Relaxed crystal structures

Ti4C3 (C2/m), relaxed in PBEsol:
{"group": "C2/m", "cell": {"a": 11.077, "b": 3.073, "c": 5.216, "beta": 117.5}, "sites": [["Ti", "4i", 0.1312, 0, 0.4599], ["Ti", "4i", 0.3716, 0, 0.0265], ["C", "2a", 0, 0, 0], ["C", "4i", 0.2611, 0, 0.2653]]}
